Relaxed point defects in Y8Ru3Pd21 (Fm-3m)

Each is one defect in a periodic cell, named by the atoms that it adds and removes. Nearby atoms may have rearranged, and its site needn't be the most stable one. Unless it was free, the lattice is the bulk crystal's, which may come from another functional.

One interstitial C atom (CPd42Ru6Y16), relaxed in r2SCAN with the lattice free:
65
Lattice="8.182 0 -8.182 0 -8.182 8.182 16.3641 -16.3641 -16.3641" pbc="T T T"
Pd 22.505 -16.367 -20.481
Pd 20.433 -16.367 -18.409
Pd 22.505 -20.481 -16.367
Pd 20.433 -18.408 -16.367
Ru 18.401 -16.367 -16.367
Pd 18.407 -12.299 -16.367
Y 22.495 -22.497 -14.316
Pd 20.456 -20.458 -14.324
Y 18.417 -18.418 -14.316
Ru 16.365 -16.367 -14.331
Pd 16.365 -12.299 -14.326
Pd 20.456 -22.506 -12.276
Pd 18.408 -20.458 -12.276
Pd 16.365 -18.408 -12.299
Pd 18.407 -16.367 -12.299
Pd 16.365 -14.325 -12.299
Pd 14.322 -12.276 -12.276
Y 18.417 -22.497 -10.237
Pd 16.365 -20.481 -10.227
Y 14.321 -18.41 -10.229
Y 18.408 -18.41 -10.229
Pd 16.365 -16.367 -10.237
Y 14.321 -14.323 -10.229
Pd 12.274 -12.276 -10.229
Y 14.313 -10.236 -10.237
Pd 12.297 -8.185 -10.227
Ru 16.365 -22.513 -8.185
Pd 16.365 -18.418 -8.185
Pd 14.314 -16.367 -8.185
Pd 12.251 -14.325 -8.185
Pd 12.297 -10.226 -8.185
Pd 10.234 -8.185 -8.185
Y 14.321 -18.41 -6.142
Pd 12.251 -16.367 -6.144
Y 10.234 -14.315 -6.134
Y 14.321 -14.323 -6.142
Pd 12.274 -12.276 -6.142
Y 10.226 -10.228 -6.142
Pd 8.183 -8.185 -6.134
Y 10.226 -6.141 -6.142
Pd 8.183 -4.071 -6.144
Pd 12.274 -18.41 -4.094
Pd 12.274 -14.324 -4.094
Pd 10.226 -12.276 -4.094
Pd 8.183 -10.226 -4.072
Pd 6.141 -8.185 -4.072
Pd 8.183 -6.143 -4.071
Pd 6.14 -4.094 -4.094
Y 10.234 -10.236 -2.055
Y 6.131 -6.133 -2.055
Y 10.226 -14.323 -2.047
Pd 8.183 -12.253 -2.045
Ru 8.183 -8.185 -2.039
Pd 4.092 -4.094 -2.047
Pd 8.183 -14.316 -0.003
Pd 6.141 -12.253 -0.003
Ru 8.183 -10.221 -0.003
Ru 6.147 -8.185 -0.003
C 8.183 -8.185 -0.003
Pd 4.115 -6.143 -0.003
Pd 2.042 -4.071 -0.003
Y 6.131 -10.236 2.048
Pd 4.115 -8.185 2.038
Pd 4.092 -10.228 4.088
Pd 2.042 -8.185 4.111
